Relaxed structures from a DFT study of Al on Ga's site at the threading mixed (a+c) dislocation in GaN (P63mc)

They can include metastable forms and reference structures, such as a clean host or a free molecule. Learned potentials proposed many of the starting structures, and made any amorphous part.

The defect in the dipole's cell (AlGa335N336), relaxed in r2SCAN:
672
Lattice="19.2073 -19.3712 2.4399 18.9034 19.3712 -3.2153 0 0 10.3674" pbc="T T T"
N 16.952 11.997 -1.866
N 21.709 9.215 -1.776
N 20.169 11.985 -1.758
N 23.336 11.995 -1.795
N 15.478 14.846 -1.81
N 18.728 14.769 -1.659
Ga 13.676 10.169 -1.551
N 21.922 14.762 -1.638
Ga 28.041 7.442 -1.512
Ga 26.45 10.16 -1.375
N 20.63 17.535 -1.433
N 17.453 17.572 -1.443
Ga 16.892 10.121 -1.275
Ga 15.337 12.951 -1.317
Ga 24.911 7.425 -1.202
Ga 23.298 10.159 -1.181
Ga 24.938 12.914 -1.188
Ga 26.615 4.716 -1.123
Ga 18.546 7.351 -1.139
Ga 21.756 7.388 -1.084
Ga 20.113 10.134 -1.149
Ga 18.573 12.9 -1.129
Ga 21.774 12.907 -1.091
Ga 17.154 15.699 -1
Ga 20.336 4.612 -0.909
Ga 23.51 4.647 -0.934
Ga 20.359 15.672 -0.939
Ga 28.601 2.083 -0.794
Ga 25.466 1.911 -0.688
Ga 19.084 18.451 -0.714
Ga 35.336 0.975 -0.63
Ga 32.203 1.265 -0.616
Ga 19.145 1.821 -0.618
Ga 22.307 1.864 -0.626
Ga 30.313 -0.497 -0.485
N 32.551 4.769 -0.392
Ga 21.063 -0.929 -0.289
Ga 24.224 -0.889 -0.314
Ga 27.365 -0.806 -0.325
N 7.079 4.642 -0.281
Ga 12.851 0.537 -0.125
Ga 34.164 3.785 -0.124
N 10.352 4.576 -0.112
N 8.861 7.399 -0.063
Ga 26.217 -3.63 0.028
Ga 9.883 0.84 0.03
Ga 3.568 0.918 0.049
Ga 6.732 0.911 0.037
N 31.309 -4.386 0.124
N 10.522 10.212 0.1
Ga 29.49 -3.541 0.248
N 12.117 7.327 0.22
Ga 16.793 -3.803 0.318
Ga 5.443 3.696 0.262
Ga 8.653 3.664 0.33
N 29.551 4.793 0.26
Ga 28.024 -6.372 0.36
N 13.713 4.411 0.402
N 27.978 7.468 0.428
N 13.72 10.184 0.422
Ga 7.21 6.47 0.453
Ga 11.926 3.577 0.557
Ga 10.427 6.415 0.64
N 15.328 7.285 0.592
N 26.405 10.182 0.57
Ga 31.273 -6.284 0.727
N 12.202 -4.776 0.723
Ga 31.183 4.069 0.712
N 24.89 7.418 0.744
N 16.915 10.125 0.691
N 15.373 12.972 0.651
Ga 15.397 -6.592 0.831
N 26.592 4.69 0.818
N 18.564 7.331 0.824
N 20.113 10.136 0.808
N 23.277 10.167 0.77
N 18.571 12.918 0.831
N 24.894 12.945 0.761
N 10.641 -7.441 0.88
N 17.131 4.505 0.931
Ga 29.603 6.6 0.876
N 21.759 7.375 0.87
Ga 12.08 9.209 0.867
N 21.749 12.928 0.863
N 33.481 -1.65 1.002
N 23.523 4.621 1.017
Ga 13.671 6.29 1.017
N 17.132 15.727 0.961
N 20.323 15.704 1.017
N 20.364 4.581 1.052
Ga 28.016 9.272 1.056
Ga 13.692 12.06 1.073
N 7.549 -7.389 1.232
Ga 13.845 -4.069 1.184
Ga 33.127 -3.53 1.248
N 28.653 2.008 1.157
Ga 15.274 9.177 1.189
N 19.041 18.493 1.24
Ga 12.274 -6.588 1.331
N 9.225 -4.668 1.264
N 35.356 1.03 1.33
N 32.235 1.346 1.322
N 19.173 1.778 1.342
N 22.338 1.831 1.332
N 25.502 1.873 1.273
Ga 26.5 6.533 1.313
Ga 24.877 9.25 1.339
N 30.296 -0.522 1.443
N 16.015 1.633 1.357
Ga 28.19 3.833 1.406
Ga 16.951 6.401 1.406
Ga 18.508 9.201 1.404
Ga 16.931 11.983 1.35
Ga 23.338 11.993 1.438
Ga 15.448 14.802 1.401
Ga 10.691 -9.244 1.495
N 6.159 -4.608 1.492
Ga 23.37 6.479 1.521
Ga 21.715 9.226 1.454
Ga 20.156 11.978 1.468
N 11.203 -1.987 1.562
N 24.249 -0.926 1.641
N 27.382 -0.851 1.627
Ga 15.614 3.505 1.595
Ga 20.189 6.451 1.551
Ga 18.702 14.745 1.562
Ga 21.902 14.746 1.591
N 8.058 -1.851 1.681
N 14.767 -1.367 1.707
N 17.907 -1.062 1.727
N 21.087 -0.968 1.668
Ga 35.141 -0.855 1.743
Ga 18.814 3.65 1.749
Ga 25.137 3.732 1.686
Ga 9.163 -6.506 1.776
Ga 10.83 -3.825 1.846
N 4.895 -1.833 1.757
N 12.835 0.567 1.805
Ga 21.999 3.697 1.774
N 34.14 3.87 1.81
Ga 17.428 17.534 1.781
Ga 20.601 17.512 1.794
N 23.036 -3.713 1.949
Ga 32.112 -0.575 1.89
N 19.876 -3.753 2.024
N 26.245 -3.672 1.99
N 3.594 0.942 2.004
N 6.757 0.939 1.992
N 9.898 0.881 1.982
Ga 27.164 1.037 1.997
Ga 30.36 1.479 2.032
N 23.069 -14.724 2.122
Ga 7.766 -3.71 2.131
Ga 17.675 0.826 2.109
Ga 20.812 0.908 2.084
Ga 23.977 0.95 2.053
Ga 33.849 2.016 2.126
N 19.898 -14.721 2.19
N 21.624 -6.488 2.191
N 24.818 -6.457 2.174
N 29.515 -3.552 2.197
N 5.469 3.72 2.22
N 21.629 -11.98 2.27
N 24.828 -11.967 2.252
N 23.269 -9.224 2.262
N 26.488 -9.194 2.321
N 28.059 -6.393 2.326
N 16.772 -3.886 2.256
Ga 4.629 -3.692 2.251
Ga 14.656 0.575 2.252
N 8.685 3.699 2.293
N 16.78 -14.657 2.382
N 18.472 -11.97 2.43
N 20.092 -9.248 2.359
N 18.473 -6.542 2.373
Ga 19.56 -1.887 2.443
Ga 22.723 -1.841 2.389
Ga 25.888 -1.789 2.386
Ga 29.059 -1.657 2.371
Ga 12.881 -1.403 2.406
Ga 9.706 -1.005 2.383
Ga 6.521 -0.932 2.449
N 7.233 6.489 2.414
Ga 19.607 -18.452 2.523
Ga 16.394 -2.039 2.535
Ga 3.347 -0.924 2.486
N 11.959 3.596 2.516
N 31.063 3.761 2.527
N 16.933 -9.261 2.617
N 10.463 6.432 2.607
Ga 21.475 -15.684 2.722
N 15.327 -11.943 2.747
N 31.34 -6.287 2.705
Ga 21.495 -4.623 2.693
Ga 24.673 -4.582 2.671
Ga 11.564 1.699 2.714
Ga 2.045 1.846 2.731
Ga 8.386 1.817 2.724
Ga 5.213 1.85 2.709
Ga 18.335 -15.677 2.835
Ga 23.239 -7.37 2.846
N 15.338 -6.564 2.77
Ga 27.931 -4.49 2.799
N 29.541 6.54 2.814
N 12.116 9.201 2.839
Ga 20.061 -12.919 2.94
Ga 23.223 -12.907 2.852
Ga 21.697 -10.153 2.938
Ga 24.876 -10.123 2.912
Ga 26.445 -7.323 2.902
Ga 18.39 -4.686 2.859
Ga 7.099 4.615 2.941
Ga 32.67 4.685 2.865
Ga 28.085 -10.11 3.037
N 13.783 -9.244 3.008
Ga 20.089 -7.411 2.951
N 13.727 -3.784 3.001
N 13.734 6.3 2.995
N 27.967 9.243 2.997
N 13.715 12.071 3.047
Ga 18.551 -10.164 3.117
Ga 29.678 -7.268 3.141
Ga 10.359 4.533 3.1
Ga 16.936 -12.886 3.174
N 12.198 -11.899 3.195
Ga 16.967 -7.444 3.233
N 33.114 -3.527 3.203
Ga 8.85 7.382 3.154
N 15.305 9.174 3.162
N 12.213 -6.531 3.27
Ga 15.318 -4.725 3.328
N 28.093 3.74 3.346
N 26.445 6.488 3.257
N 24.849 9.233 3.286
Ga 10.488 10.199 3.311
N 16.952 11.998 3.317
Ga 15.409 -10.149 3.443
N 10.634 -9.21 3.436
Ga 31.357 -4.419 3.359
N 16.977 6.38 3.372
Ga 12.079 7.302 3.43
N 18.522 9.196 3.366
N 21.708 9.215 3.408
N 20.168 11.985 3.426
N 23.336 11.995 3.389
N 15.476 14.849 3.373
N 15.541 3.52 3.53
Ga 29.692 4.747 3.504
N 20.178 6.426 3.508
N 23.336 6.447 3.472
N 18.727 14.769 3.525
N 21.921 14.763 3.546
Ga 13.823 -12.813 3.585
N 25.069 3.679 3.633
Ga 13.757 4.421 3.641
Ga 13.676 10.169 3.632
Ga 13.838 -7.449 3.667
N 9.103 -6.465 3.719
N 35.105 -0.815 3.695
N 18.769 3.62 3.707
N 21.948 3.654 3.728
Ga 28.04 7.449 3.673
N 17.449 17.572 3.741
N 10.735 -3.741 3.782
N 32.078 -0.559 3.829
Ga 15.294 7.293 3.803
Ga 26.449 10.163 3.809
N 20.628 17.535 3.751
Ga 12.263 -10.111 3.865
Ga 16.892 10.121 3.909
Ga 15.337 12.952 3.866
Ga 12.349 -4.73 3.968
N 20.758 0.859 4.038
N 23.913 0.896 4.009
N 27.097 0.979 3.96
N 30.297 1.373 3.97
Ga 18.546 7.351 4.045
Ga 24.911 7.425 3.982
Ga 20.113 10.134 4.035
Ga 23.298 10.159 4.003
Ga 24.938 12.915 3.996
Ga 10.707 -7.419 4.124
N 7.7 -3.661 4.077
N 17.625 0.786 4.058
N 33.844 2.094 4.076
Ga 17.085 4.556 4.144
Ga 26.619 4.717 4.058
Ga 21.756 7.388 4.1
Ga 18.572 12.9 4.055
Ga 21.774 12.907 4.093
N 4.578 -3.654 4.203
Ga 33.459 -1.722 4.223
N 14.62 0.547 4.186
Ga 23.511 4.647 4.25
Ga 17.154 15.699 4.184
Ga 20.359 15.672 4.245
N 22.671 -1.891 4.344
N 25.839 -1.845 4.341
N 28.987 -1.747 4.329
N 12.827 -1.329 4.342
N 9.647 -0.954 4.343
Ga 20.336 4.613 4.275
N 19.509 -1.94 4.398
N 3.296 -0.883 4.441
N 6.463 -0.885 4.405
Ga 28.597 2.095 4.413
N 19.63 -18.421 4.479
Ga 7.575 -7.387 4.473
Ga 9.254 -4.692 4.507
N 16.392 -2.116 4.486
Ga 25.466 1.913 4.498
Ga 19.082 18.451 4.469
N 21.446 -4.663 4.645
N 24.645 -4.616 4.631
Ga 35.338 0.974 4.553
Ga 32.208 1.269 4.579
Ga 15.99 1.71 4.579
Ga 19.145 1.821 4.566
Ga 22.307 1.864 4.559
N 21.494 -15.661 4.676
Ga 6.152 -4.623 4.728
Ga 30.309 -0.484 4.723
N 11.502 1.781 4.672
N 1.997 1.888 4.685
N 5.168 1.89 4.664
N 8.346 1.865 4.68
N 18.342 -15.642 4.785
N 23.233 -12.89 4.807
N 23.221 -7.385 4.801
N 18.315 -4.742 4.804
N 27.922 -4.54 4.77
Ga 11.15 -2.073 4.795
N 32.569 4.783 4.8
N 20.055 -12.902 4.889
N 21.684 -10.15 4.889
N 24.882 -10.12 4.87
N 20.046 -7.43 4.899
N 26.45 -7.338 4.866
Ga 8.026 -1.884 4.907
Ga 14.738 -1.285 4.944
Ga 17.887 -0.999 4.949
Ga 21.063 -0.928 4.895
Ga 24.225 -0.889 4.87
Ga 27.364 -0.806 4.858
N 7.079 4.642 4.903
N 28.109 -10.11 5.003
Ga 4.866 -1.855 4.985
N 16.909 -12.861 5.116
N 18.518 -10.162 5.061
N 29.715 -7.284 5.114
Ga 12.851 0.537 5.059
Ga 34.171 3.785 5.063
N 10.352 4.576 5.071
N 8.861 7.399 5.121
Ga 18.094 -17.506 5.241
N 16.901 -7.473 5.176
Ga 23.013 -3.678 5.177
Ga 26.216 -3.629 5.213
Ga 9.883 0.84 5.213
Ga 3.568 0.918 5.233
Ga 6.732 0.911 5.221
N 15.203 -4.814 5.265
N 31.308 -4.387 5.306
Ga 19.864 -3.713 5.256
N 10.523 10.213 5.283
Ga 19.952 -14.756 5.424
Ga 23.105 -14.751 5.351
N 15.356 -10.162 5.385
Ga 21.625 -6.462 5.423
Ga 24.802 -6.429 5.4
Ga 29.49 -3.542 5.43
Ga 5.444 3.696 5.446
N 29.551 4.803 5.443
N 12.117 7.328 5.404
N 13.76 -12.845 5.526
Ga 21.66 -11.991 5.502
Ga 24.839 -11.976 5.478
Ga 23.276 -9.214 5.492
Ga 26.475 -9.188 5.543
Ga 28.024 -6.371 5.545
Ga 16.794 -3.802 5.502
Ga 8.653 3.665 5.514
Ga 16.856 -14.707 5.621
Ga 20.12 -9.239 5.596
N 13.765 -7.481 5.607
Ga 18.496 -6.512 5.613
N 13.713 4.411 5.586
Ga 7.21 6.471 5.637
N 27.979 7.471 5.613
N 13.721 10.184 5.606
Ga 18.525 -11.987 5.669
Ga 11.926 3.577 5.741
N 12.202 -10.138 5.804
Ga 10.427 6.415 5.823
N 15.328 7.285 5.776
N 26.405 10.183 5.754
N 15.374 12.97 5.834
Ga 16.983 -9.27 5.858
Ga 31.273 -6.283 5.911
N 12.202 -4.774 5.906
Ga 31.184 4.071 5.869
N 24.891 7.418 5.928
N 16.915 10.124 5.874
N 24.894 12.946 5.945
Ga 15.398 -11.975 5.988
Ga 15.398 -6.59 6.015
N 26.596 4.689 6
N 18.565 7.331 6.008
N 20.114 10.135 5.992
N 23.277 10.167 5.953
N 18.572 12.917 6.015
N 21.749 12.928 6.047
N 10.641 -7.438 6.064
N 17.131 4.505 6.115
Ga 29.605 6.605 6.061
N 21.759 7.375 6.054
Ga 12.08 9.209 6.05
N 17.134 15.727 6.145
N 33.469 -1.646 6.188
N 20.365 4.58 6.235
N 23.525 4.621 6.201
Ga 13.671 6.29 6.201
Ga 28.017 9.273 6.241
N 20.324 15.704 6.201
Ga 13.842 -9.272 6.251
Ga 13.693 12.06 6.257
Ga 12.27 -11.935 6.437
N 7.549 -7.387 6.416
N 9.225 -4.667 6.447
Ga 13.845 -4.067 6.367
Ga 33.124 -3.529 6.431
N 28.697 2.013 6.368
Ga 15.274 9.177 6.373
N 19.043 18.493 6.423
Ga 12.275 -6.586 6.514
N 35.357 1.027 6.511
N 32.218 1.364 6.521
N 16.016 1.633 6.541
N 19.174 1.778 6.525
N 22.341 1.832 6.516
N 25.509 1.875 6.457
Ga 26.501 6.532 6.496
Ga 24.877 9.25 6.523
Ga 16.932 11.983 6.534
Ga 28.195 3.833 6.591
Ga 16.951 6.401 6.59
Ga 18.508 9.2 6.588
Ga 21.715 9.226 6.638
Ga 23.339 11.992 6.622
Ga 15.451 14.8 6.585
Ga 10.69 -9.241 6.678
N 6.158 -4.608 6.676
N 11.203 -1.987 6.746
N 30.278 -0.442 6.653
Ga 20.189 6.45 6.734
Ga 23.371 6.479 6.705
Ga 20.156 11.977 6.652
Ga 18.703 14.745 6.746
N 24.25 -0.925 6.824
N 27.378 -0.847 6.805
Ga 15.615 3.505 6.779
Ga 21.902 14.746 6.775
N 8.058 -1.851 6.865
N 4.895 -1.832 6.941
N 14.767 -1.367 6.891
N 17.908 -1.061 6.911
N 21.087 -0.968 6.852
Ga 35.137 -0.856 6.926
Ga 18.815 3.65 6.933
Ga 25.14 3.733 6.87
Ga 9.163 -6.505 6.959
Ga 10.83 -3.825 7.03
N 12.835 0.567 6.989
Ga 22.001 3.697 6.957
N 34.139 3.863 6.996
Ga 17.43 17.535 6.965
Ga 20.602 17.512 6.978
N 23.037 -3.712 7.133
Ga 32.101 -0.564 7.074
N 18.046 -17.457 7.194
N 19.877 -3.753 7.208
N 26.246 -3.668 7.174
N 3.594 0.942 7.188
N 6.757 0.939 7.176
N 9.898 0.881 7.165
Ga 23.982 0.951 7.237
Ga 27.182 1.043 7.176
Al 30.397 1.522 7.228
N 23.069 -14.724 7.306
Ga 7.765 -3.71 7.314
Ga 17.676 0.826 7.292
Ga 20.814 0.908 7.268
Ga 33.85 2.009 7.305
N 19.9 -14.721 7.373
N 24.828 -11.966 7.436
N 23.27 -9.223 7.446
N 21.625 -6.488 7.375
N 24.819 -6.456 7.358
N 16.772 -3.885 7.439
Ga 4.629 -3.692 7.435
N 29.516 -3.535 7.374
Ga 14.657 0.575 7.436
N 5.469 3.72 7.404
N 21.63 -11.98 7.453
N 20.093 -9.247 7.543
N 26.488 -9.192 7.505
N 28.061 -6.387 7.51
Ga 29.059 -1.637 7.544
N 8.685 3.699 7.477
N 16.783 -14.656 7.564
N 18.473 -11.969 7.614
N 18.474 -6.541 7.557
Ga 19.56 -1.887 7.627
Ga 22.723 -1.84 7.573
Ga 25.889 -1.785 7.571
Ga 12.881 -1.403 7.59
Ga 9.706 -1.004 7.567
Ga 6.52 -0.931 7.632
N 7.233 6.489 7.597
Ga 19.608 -18.452 7.706
Ga 16.395 -2.038 7.719
Ga 3.346 -0.924 7.67
N 11.959 3.596 7.699
N 31.04 3.693 7.683
N 16.935 -9.259 7.801
N 10.463 6.432 7.79
Ga 21.476 -15.684 7.906
N 15.331 -11.939 7.931
N 31.341 -6.286 7.889
Ga 21.496 -4.623 7.876
Ga 24.674 -4.58 7.855
Ga 11.564 1.699 7.898
Ga 2.045 1.846 7.915
Ga 8.385 1.817 7.907
Ga 5.212 1.85 7.893
Ga 18.337 -15.676 8.019
Ga 23.223 -12.907 8.036
Ga 23.24 -7.369 8.029
N 15.339 -6.563 7.954
Ga 18.39 -4.686 8.043
Ga 27.936 -4.481 7.982
Ga 32.648 4.651 8.039
N 29.545 6.525 8
N 12.116 9.201 8.023
Ga 20.062 -12.919 8.124
Ga 21.698 -10.153 8.122
Ga 24.876 -10.122 8.096
Ga 20.09 -7.411 8.135
Ga 26.447 -7.319 8.086
Ga 7.099 4.615 8.125
Ga 28.085 -10.109 8.22
N 13.785 -9.242 8.191
N 13.727 -3.783 8.185
N 13.734 6.3 8.179
N 27.969 9.238 8.182
N 13.716 12.071 8.23
Ga 18.552 -10.164 8.3
Ga 29.679 -7.266 8.324
Ga 10.359 4.533 8.284
Ga 8.85 7.382 8.337
N 15.305 9.174 8.345
Ga 16.937 -12.886 8.358
N 12.202 -11.895 8.378
Ga 16.968 -7.443 8.417
N 33.12 -3.53 8.386
N 26.444 6.487 8.44
N 12.213 -6.53 8.454
Ga 15.318 -4.724 8.511
Ga 31.364 -4.419 8.545
N 28.085 3.739 8.531
N 18.522 9.196 8.55
N 24.849 9.232 8.47
Ga 10.489 10.199 8.495
Ga 15.411 -10.147 8.628
N 10.635 -9.208 8.62
N 16.977 6.38 8.556
Ga 12.079 7.302 8.613
N 15.54 3.52 8.713
Ga 29.693 4.729 8.688
N 20.178 6.426 8.692
N 23.336 6.447 8.655
Ga 13.827 -12.806 8.775
N 25.067 3.678 8.817
Ga 13.757 4.42 8.825
Ga 13.839 -7.447 8.851
N 9.104 -6.464 8.903
N 35.108 -0.815 8.878
N 18.768 3.619 8.891
N 21.946 3.653 8.911
Ga 12.264 -10.109 9.048
N 10.735 -3.741 8.966
N 32.086 -0.568 9.009
Ga 15.294 7.293 8.986
N 27.091 0.974 9.138
N 30.297 1.355 9.118
Ga 12.35 -4.73 9.152
N 17.625 0.786 9.242
N 20.757 0.859 9.221
N 23.912 0.896 9.193
Ga 10.707 -7.418 9.308
N 7.7 -3.661 9.261
N 33.842 2.091 9.256
Ga 17.085 4.556 9.328
N 4.579 -3.653 9.386
Ga 33.466 -1.727 9.404
N 14.62 0.547 9.369
N 22.671 -1.892 9.528
N 25.838 -1.845 9.526
N 28.978 -1.75 9.502
N 12.827 -1.329 9.526
N 9.647 -0.953 9.527
N 19.508 -1.941 9.582
N 3.297 -0.883 9.624
N 6.463 -0.885 9.588
N 19.63 -18.421 9.662
Ga 7.575 -7.387 9.656
Ga 9.254 -4.692 9.691
N 16.392 -2.117 9.67
N 21.446 -4.664 9.829
N 24.646 -4.617 9.815
Ga 15.99 1.71 9.763
N 5.168 1.89 9.848
N 21.493 -15.661 9.86
Ga 6.152 -4.623 9.911
N 11.502 1.781 9.856
N 1.997 1.888 9.868
N 8.346 1.865 9.864
N 18.34 -15.643 9.969
N 23.232 -12.89 9.99
N 23.22 -7.385 9.984
N 26.45 -7.338 10.05
N 18.314 -4.744 9.988
N 27.924 -4.539 9.953
Ga 11.15 -2.073 9.979
N 20.054 -12.902 10.073
N 21.683 -10.151 10.073
N 24.882 -10.12 10.054
N 20.045 -7.431 10.083
Ga 8.026 -1.884 10.091
Ga 14.738 -1.286 10.128
Ga 17.887 -1 10.132
N 18.516 -10.164 10.245
N 28.109 -10.11 10.186
Ga 4.867 -1.855 10.169
N 16.906 -12.864 10.299
N 29.715 -7.284 10.298
Ga 18.093 -17.507 10.425
N 16.899 -7.476 10.361
N 15.203 -4.816 10.449
Ga 19.863 -3.714 10.44
Ga 23.013 -3.678 10.36
Ga 23.105 -14.751 10.535
Ga 19.951 -14.757 10.608
N 15.352 -10.171 10.57
Ga 21.624 -6.462 10.607
Ga 24.802 -6.429 10.584
N 13.75 -12.868 10.715
Ga 21.659 -11.991 10.686
Ga 24.838 -11.976 10.661
Ga 23.276 -9.214 10.675
Ga 26.475 -9.188 10.727
Ga 16.852 -14.71 10.807
Ga 20.119 -9.24 10.78
N 13.764 -7.484 10.791
Ga 18.494 -6.514 10.797
Ga 18.523 -11.989 10.853
N 12.201 -10.144 10.988
Ga 16.98 -9.274 11.042
Ga 15.389 -11.987 11.172
Ga 13.841 -9.275 11.435
Ga 12.268 -11.941 11.622
N 18.045 -17.458 12.378
